Relaxed point defects in ZnBeTe2 (I-42d)

Each is one defect in a periodic cell, named by the atoms that it adds and removes. Nearby atoms may have rearranged, and its site needn't be the most stable one. Unless it was free, the lattice is the bulk crystal's, which may come from another functional.

One interstitial H atom (Be12HTe24Zn12, charge +1), loosely relaxed in HSE06:
49
Lattice="2.936 -8.8081 -5.818 2.936 8.8081 -5.818 8.8081 -2.936 5.818" pbc="T T T"
Zn 5.917 -2.945 -8.723
Be 8.922 -0.076 -8.675
Zn 5.49 3.263 -8.36
Te 4.442 -4.584 -7.278
Te 7.378 -1.305 -7.271
Te 4.388 1.252 -7.232
Be 5.998 -5.84 -5.909
Zn 2.997 -2.921 -5.838
Zn 8.848 -2.944 -5.816
Be 5.932 -0.004 -5.812
Be 11.753 -0.013 -5.816
Zn 2.934 2.944 -5.781
Zn 8.847 2.917 -5.795
Te 4.803 -7.51 -4.524
Te 7.208 -4.414 -4.366
Te 4.613 -1.466 -4.375
Te 10.471 -1.468 -4.364
Te 7.213 1.464 -4.363
Te 4.61 4.405 -4.37
Te 13.06 -4.425 -4.344
H 4.084 -6.366 -3.504
Zn 8.858 -5.884 -2.924
Be 5.908 -2.93 -2.943
Be 11.746 -2.947 -2.931
Zn 2.975 0.005 -2.931
Zn 8.846 -0.002 -2.901
Be 5.93 2.948 -2.936
Te 10.3 -10.083 -1.451
Te 7.384 -7.501 -1.452
Te 10.305 -4.245 -1.462
Te 7.374 -1.65 -1.47
Te 1.504 -1.618 -1.456
Te 4.48 1.624 -1.498
Te 10.312 1.64 -1.456
Te 7.375 4.233 -1.453
Te 4.459 -4.204 -1.422
Be 2.956 -2.914 0.019
Be 8.838 -2.942 -0.017
Zn 5.928 -0.008 -0.012
Be 8.836 2.925 -0.01
Zn 11.671 5.82 -0.046
Te 10.084 -7.275 1.415
Te 7.526 -4.383 1.446
Te 7.549 1.459 1.445
Te 4.299 -1.484 1.455
Te 10.122 -1.48 1.459
Be 8.8 -5.832 2.906
Zn 5.916 -2.948 2.935
Be 8.841 -0.004 2.898

One interstitial H atom (Be12HTe24Zn12, atomic moments summing to 0.6 μB), relaxed in HSE06:
49
Lattice="2.936 -8.8081 -5.818 2.936 8.8081 -5.818 8.8081 -2.936 5.818" pbc="T T T"
Zn 5.909 -2.933 -8.698
Zn 5.639 3.162 -8.515
Te 7.379 -1.281 -7.269
Te 4.443 -4.582 -7.249
Te 4.381 1.293 -7.208
Be 6.001 -5.876 -5.896
Zn 2.969 -2.939 -5.795
Zn 8.83 -2.931 -5.801
Be 5.91 0.01 -5.813
Zn 2.941 2.954 -5.768
Te 4.924 -7.634 -4.652
Te 7.199 -4.415 -4.354
Te 4.613 -1.466 -4.363
Te 10.474 -1.463 -4.353
Te 7.231 1.471 -4.374
Te 4.612 4.425 -4.353
Te 13.078 -4.4 -4.338
H 3.67 -6.443 -3.769
Be 5.984 -8.865 -2.891
Zn 8.851 -5.87 -2.903
Be 5.898 -2.934 -2.911
Be 11.766 -2.927 -2.899
Zn 2.978 0.004 -2.907
Zn 8.849 0.01 -2.89
Be 5.956 2.957 -2.946
Te 7.38 -7.501 -1.454
Te 1.508 -1.661 -1.486
Te 7.38 -1.638 -1.456
Te 4.516 1.642 -1.518
Te 10.315 -10.09 -1.413
Te 4.445 -4.188 -1.409
Te 10.314 -4.237 -1.446
Te 10.303 1.653 -1.435
Te 7.379 4.245 -1.433
Be 8.82 -8.802 0.012
Zn 5.911 -5.865 -0.004
Be 2.976 -2.91 0.021
Be 8.844 -2.932 0.001
Zn 5.917 -0.004 0.005
Be 8.836 2.941 0.018
Zn 11.754 5.812 -0.043
Te 10.044 -7.262 1.441
Te 7.529 -4.381 1.453
Te 4.328 -1.506 1.48
Te 10.122 -1.465 1.483
Te 7.545 1.467 1.467
Be 8.794 -5.84 2.899
Zn 5.941 -2.947 2.947
Be 8.835 0.001 2.931

One interstitial H atom (Be12HTe24Zn12, charge -1), relaxed in HSE06:
49
Lattice="2.936 -8.8081 -5.818 2.936 8.8081 -5.818 8.8081 -2.936 5.818" pbc="T T T"
Zn 5.918 -2.985 -8.759
Be 8.86 -0.08 -8.735
Te 4.484 1.336 -7.356
Te 4.371 -4.567 -7.343
Te 7.375 -1.352 -7.288
Be 5.881 -0.015 -5.88
Zn 8.815 -3 -5.83
Zn 2.988 2.878 -5.848
Be 5.128 -5.31 -5.158
Te 4.59 -7.53 -4.378
H 4.22 -4.585 -4.381
Te 13.062 -4.447 -4.378
Te 4.611 -1.487 -4.407
Te 10.475 -1.509 -4.407
Te 7.226 1.416 -4.417
Te 4.623 4.362 -4.39
Te 7.198 -4.407 -4.302
Zn 3.129 -5.752 -3.118
Zn 8.854 -5.901 -2.916
Be 5.933 -2.904 -2.894
Be 11.797 -2.933 -2.926
Zn 3.055 0.018 -2.906
Zn 8.855 -0.03 -2.936
Be 5.908 2.835 -2.945
Te 10.299 -10.143 -1.477
Te 7.356 -7.536 -1.481
Te 10.302 -4.219 -1.487
Te 1.515 -1.666 -1.511
Te 10.312 1.608 -1.466
Te 4.424 1.679 -1.475
Te 7.36 4.194 -1.485
Te 4.465 -4.23 -1.442
Te 7.378 -1.609 -1.441
Zn 5.844 0.038 -0.084
Zn 11.748 5.793 -0.055
Be 8.816 -8.835 -0.037
Zn 5.907 -5.894 -0.012
Zn 11.754 -5.886 -0.031
Be 2.958 -2.966 -0.021
Be 8.843 -2.936 -0.029
Be 8.826 2.902 -0.025
Te 10.072 -7.341 1.405
Te 7.549 -4.416 1.429
Te 4.278 -1.512 1.431
Te 10.143 -1.5 1.447
Te 7.52 1.438 1.415
Be 8.823 -5.895 2.884
Zn 5.895 -2.976 2.886
Be 8.813 -0.031 2.865
